Relaxed structures from a DFT study of CNH adsorbed on Co(0001)

They can include metastable forms and reference structures, such as a clean host or a free molecule. Learned potentials proposed many of the starting structures, and made any amorphous part.

A slab (CCo64HN, net moment 103 μB), relaxed in rev-vdW-DF2 with the first 32 atoms held:
67
Lattice="9.913 0 0 -4.9565 8.5849 0 0 0 22.5" pbc="T T F"
Co 0 1.431 6
Co 2.478 1.431 6
Co 4.957 1.431 6
Co 7.435 1.431 6
Co -1.239 3.577 6
Co 1.239 3.577 6
Co 3.717 3.577 6
Co 6.196 3.577 6
Co -2.478 5.723 6
Co 0 5.723 6
Co 2.478 5.723 6
Co 4.957 5.723 6
Co -3.717 7.87 6
Co -1.239 7.87 6
Co 1.239 7.87 6
Co 3.717 7.87 6
Co 1.239 0.715 8.001
Co 3.717 0.715 8.001
Co 6.196 0.715 8.001
Co 8.674 0.715 8.001
Co 0 2.862 8.001
Co 2.478 2.862 8.001
Co 4.957 2.862 8.001
Co 7.435 2.862 8.001
Co -1.239 5.008 8.001
Co 1.239 5.008 8.001
Co 3.717 5.008 8.001
Co 6.196 5.008 8.001
Co -2.478 7.154 8.001
Co 0 7.154 8.001
Co 2.478 7.154 8.001
Co 4.957 7.154 8.001
Co 0.008 1.427 10.036
Co 2.487 1.428 10.038
Co 4.965 1.427 10.037
Co 7.442 1.426 10.042
Co -1.236 3.572 10.033
Co 1.247 3.574 10.036
Co 3.727 3.574 10.037
Co 6.21 3.573 10.033
Co 0.005 5.719 10.037
Co 2.487 5.721 10.036
Co 4.969 5.721 10.034
Co -3.711 7.866 10.04
Co -1.231 7.865 10.044
Co 1.245 7.865 10.041
Co 3.725 7.866 10.041
Co -2.47 5.719 10.056
Co 1.243 0.718 11.973
Co 3.725 0.721 11.974
Co 6.198 0.717 11.982
Co 8.684 0.716 11.982
Co 7.439 2.844 11.979
Co 0.003 2.867 11.972
Co 2.484 2.863 11.977
Co 4.965 2.866 11.973
Co -1.217 5.003 12.041
Co 1.241 5.005 11.973
Co 3.73 5.007 11.974
Co 6.183 4.997 12.04
Co 2.485 7.148 11.982
Co -2.472 7.172 12.022
Co 0.019 7.157 11.978
Co 4.946 7.157 11.973
C -2.475 5.634 13.352
N -2.403 5.893 14.568
H -3.201 5.878 15.21

A slab (CCo64HN, net moment 103 μB), relaxed in rev-vdW-DF2 with the first 32 atoms held:
67
Lattice="9.913 0 0 -4.9565 8.5849 0 0 0 22.5" pbc="T T F"
Co 0 1.431 6
Co 2.478 1.431 6
Co 4.957 1.431 6
Co 7.435 1.431 6
Co -1.239 3.577 6
Co 1.239 3.577 6
Co 3.717 3.577 6
Co 6.196 3.577 6
Co -2.478 5.723 6
Co 0 5.723 6
Co 2.478 5.723 6
Co 4.957 5.723 6
Co -3.717 7.87 6
Co -1.239 7.87 6
Co 1.239 7.87 6
Co 3.717 7.87 6
Co 1.239 0.715 8.001
Co 3.717 0.715 8.001
Co 6.196 0.715 8.001
Co 8.674 0.715 8.001
Co 0 2.862 8.001
Co 2.478 2.862 8.001
Co 4.957 2.862 8.001
Co 7.435 2.862 8.001
Co -1.239 5.008 8.001
Co 1.239 5.008 8.001
Co 3.717 5.008 8.001
Co 6.196 5.008 8.001
Co -2.478 7.154 8.001
Co 0 7.154 8.001
Co 2.478 7.154 8.001
Co 4.957 7.154 8.001
Co 0.008 1.432 10.049
Co 2.491 1.428 10.033
Co 4.973 1.425 10.043
Co 7.44 1.427 10.045
Co -1.228 3.571 10.049
Co 3.719 3.571 10.037
Co 6.197 3.572 10.035
Co -2.473 5.718 10.028
Co 0.01 5.724 10.031
Co 2.48 5.715 10.036
Co 4.96 5.717 10.029
Co -3.712 7.864 10.028
Co -1.23 7.867 10.034
Co 1.249 7.877 10.043
Co 3.722 7.86 10.031
Co 1.232 3.565 10.054
Co 8.761 0.642 12.009
Co 1.286 0.699 11.965
Co 3.729 0.713 11.973
Co 2.471 2.854 11.98
Co 4.931 2.873 11.975
Co 7.426 2.966 12.013
Co 1.231 4.998 11.979
Co 3.719 5.004 11.974
Co 6.194 5.023 11.967
Co -1.227 5.052 11.963
Co 2.48 7.12 11.975
Co 4.975 7.138 11.965
Co -2.468 7.156 11.97
Co 0.011 7.161 11.972
Co 6.169 0.697 12.065
Co -0.013 2.848 12.063
C 7.384 1.396 13.195
N 8.485 2.041 13.553
H -1.163 2.199 14.532

A slab (CCo64HN, net moment 103 μB), relaxed in rev-vdW-DF2 with the first 32 atoms held:
67
Lattice="9.913 0 0 -4.9565 8.5849 0 0 0 22.5" pbc="T T F"
Co 0 1.431 6
Co 2.478 1.431 6
Co 4.957 1.431 6
Co 7.435 1.431 6
Co -1.239 3.577 6
Co 1.239 3.577 6
Co 3.717 3.577 6
Co 6.196 3.577 6
Co -2.478 5.723 6
Co 0 5.723 6
Co 2.478 5.723 6
Co 4.957 5.723 6
Co -3.717 7.87 6
Co -1.239 7.87 6
Co 1.239 7.87 6
Co 3.717 7.87 6
Co 1.239 0.715 8.001
Co 3.717 0.715 8.001
Co 6.196 0.715 8.001
Co 8.674 0.715 8.001
Co 0 2.862 8.001
Co 2.478 2.862 8.001
Co 4.957 2.862 8.001
Co 7.435 2.862 8.001
Co -1.239 5.008 8.001
Co 1.239 5.008 8.001
Co 3.717 5.008 8.001
Co 6.196 5.008 8.001
Co -2.478 7.154 8.001
Co 0 7.154 8.001
Co 2.478 7.154 8.001
Co 4.957 7.154 8.001
Co 0.012 1.422 10.035
Co 2.482 1.431 10.032
Co 4.965 1.425 10.027
Co 7.446 1.425 10.027
Co -1.227 3.567 10.031
Co 1.244 3.584 10.045
Co 3.723 3.574 10.034
Co 6.205 3.572 10.027
Co -2.472 5.726 10.05
Co 0.008 5.718 10.042
Co 2.475 5.716 10.045
Co 4.958 5.72 10.032
Co -1.238 7.863 10.05
Co 1.255 7.864 10.031
Co 3.732 7.864 10.035
Co -3.696 7.857 10.057
Co 1.256 0.704 11.98
Co 6.207 0.733 11.964
Co 8.683 0.71 11.973
Co 3.711 0.758 11.964
Co 0.009 2.824 11.975
Co 7.425 2.843 11.964
Co 2.477 2.87 11.972
Co 4.955 2.862 11.97
Co -1.318 4.928 12.002
Co 3.71 5.005 11.972
Co 6.155 4.992 11.964
Co 4.975 7.145 11.98
Co 2.516 7.165 11.975
Co 0.03 7.262 12.002
Co 1.266 4.992 12.074
Co -2.45 7.138 12.076
C 0.023 5.71 13.178
N -1.082 6.347 13.549
H -1.333 6.492 14.534

A slab (CCo64HN, net moment 103.1 μB), relaxed in rev-vdW-DF2 with the first 32 atoms held:
67
Lattice="9.913 0 0 -4.9565 8.5849 0 0 0 22.5" pbc="T T F"
Co 0 1.431 6
Co 2.478 1.431 6
Co 4.957 1.431 6
Co 7.435 1.431 6
Co -1.239 3.577 6
Co 1.239 3.577 6
Co 3.717 3.577 6
Co 6.196 3.577 6
Co -2.478 5.723 6
Co 0 5.723 6
Co 2.478 5.723 6
Co 4.957 5.723 6
Co -3.717 7.87 6
Co -1.239 7.87 6
Co 1.239 7.87 6
Co 3.717 7.87 6
Co 1.239 0.715 8.001
Co 3.717 0.715 8.001
Co 6.196 0.715 8.001
Co 8.674 0.715 8.001
Co 0 2.862 8.001
Co 2.478 2.862 8.001
Co 4.957 2.862 8.001
Co 7.435 2.862 8.001
Co -1.239 5.008 8.001
Co 1.239 5.008 8.001
Co 3.717 5.008 8.001
Co 6.196 5.008 8.001
Co -2.478 7.154 8.001
Co 0 7.154 8.001
Co 2.478 7.154 8.001
Co 4.957 7.154 8.001
Co 0.005 1.425 10.032
Co 2.486 1.427 10.032
Co 7.438 1.423 10.023
Co -1.235 3.571 10.031
Co 1.245 3.572 10.029
Co 3.726 3.573 10.034
Co 6.205 3.573 10.032
Co -2.469 5.728 10.046
Co 0.009 5.72 10.032
Co 2.486 5.719 10.034
Co 4.965 5.719 10.037
Co -3.703 7.862 10.046
Co 3.727 7.866 10.032
Co 4.965 1.424 10.057
Co -1.229 7.867 10.051
Co 1.245 7.867 10.059
Co 1.21 0.72 11.968
Co 8.678 0.706 11.969
Co 3.655 0.755 12.035
Co 0.002 2.857 11.973
Co 2.476 2.865 11.966
Co 4.956 2.885 11.982
Co 7.431 2.86 11.968
Co -1.245 4.971 11.966
Co 1.246 4.996 11.967
Co 3.722 5.006 11.973
Co 6.2 5.008 11.975
Co -2.484 7.148 12.019
Co 0.003 7.071 12.04
Co 2.502 7.134 11.981
Co 4.963 7.149 11.975
Co 6.25 0.742 12.058
C 5.112 0.084 13.269
N -0.935 8.039 13.621
H -1.244 7.87 14.583

A slab (CCo64HN, net moment 103 μB), relaxed in rev-vdW-DF2 with the first 32 atoms held:
67
Lattice="9.913 0 0 -4.9565 8.5849 0 0 0 22.5" pbc="T T F"
Co 0 1.431 6
Co 2.478 1.431 6
Co 4.957 1.431 6
Co 7.435 1.431 6
Co -1.239 3.577 6
Co 1.239 3.577 6
Co 3.717 3.577 6
Co 6.196 3.577 6
Co -2.478 5.723 6
Co 0 5.723 6
Co 2.478 5.723 6
Co 4.957 5.723 6
Co -3.717 7.87 6
Co -1.239 7.87 6
Co 1.239 7.87 6
Co 3.717 7.87 6
Co 1.239 0.715 8.001
Co 3.717 0.715 8.001
Co 6.196 0.715 8.001
Co 8.674 0.715 8.001
Co 0 2.862 8.001
Co 2.478 2.862 8.001
Co 4.957 2.862 8.001
Co 7.435 2.862 8.001
Co -1.239 5.008 8.001
Co 1.239 5.008 8.001
Co 3.717 5.008 8.001
Co 6.196 5.008 8.001
Co -2.478 7.154 8.001
Co 0 7.154 8.001
Co 2.478 7.154 8.001
Co 4.957 7.154 8.001
Co 0.012 1.42 10.03
Co 2.483 1.437 10.044
Co 4.962 1.428 10.034
Co 7.444 1.426 10.027
Co -1.233 3.579 10.05
Co 1.248 3.572 10.042
Co 3.714 3.569 10.044
Co 6.197 3.573 10.032
Co 2.494 5.718 10.031
Co 4.971 5.717 10.035
Co -3.705 7.86 10.035
Co -1.235 7.87 10.032
Co 1.248 7.864 10.027
Co 3.728 7.863 10.027
Co -2.457 5.711 10.057
Co 0.001 5.717 10.05
Co 1.248 0.678 11.975
Co 3.716 0.723 11.972
Co 6.194 0.716 11.97
Co 8.664 0.697 11.964
Co -0.079 2.782 12.001
Co 7.394 2.845 11.964
Co 4.949 2.859 11.972
Co 3.755 5.019 11.975
Co 6.214 4.998 11.98
Co 1.269 5.116 12.002
Co -2.461 7.142 11.98
Co 4.966 7.148 11.973
Co -0.006 7.197 11.964
Co 2.489 7.171 11.964
Co 2.506 2.845 12.073
Co -1.211 4.991 12.077
C 1.264 3.562 13.176
N 0.158 4.197 13.551
H -0.092 4.336 14.537
